Relaxed crystal structures

Ba4SiBr4 (C2/m), relaxed in HSE06:
{"group": "C2/m", "cell": {"a": 16.307, "b": 4.839, "c": 11.789, "beta": 120.83}, "sites": [["Ba", "4i", 0.1961, 0, 0.2766], ["Ba", "4i", 0.4219, 0, 0.1055], ["Si", "2a", 0, 0, 0], ["Br", "4i", 0.2055, 0, 0.8143], ["Br", "4i", 0.3729, 0, 0.6018]]}

Na4SiO4 (P-1), relaxed in HSE06:
{"group": "P-1", "cell": {"a": 5.577, "b": 5.571, "c": 8.425, "alpha": 71.75, "beta": 81.11, "gamma": 67.61}, "sites": [["Na", "2i", 0.2335, 0.4811, 0.063], ["Na", "2i", 0.2327, 0.6019, 0.6708], ["Na", "2i", 0.2574, 0.2364, 0.4835], ["Na", "2i", 0.2632, 0.0484, 0.8926], ["Si", "2i", 0.2243, 0.843, 0.2529], ["O", "2i", 0.0434, 0.1489, 0.1478], ["O", "2i", 0.0427, 0.6538, 0.3058], ["O", "2i", 0.3497, 0.8489, 0.4137], ["O", "2i", 0.463, 0.7091, 0.1281]]}
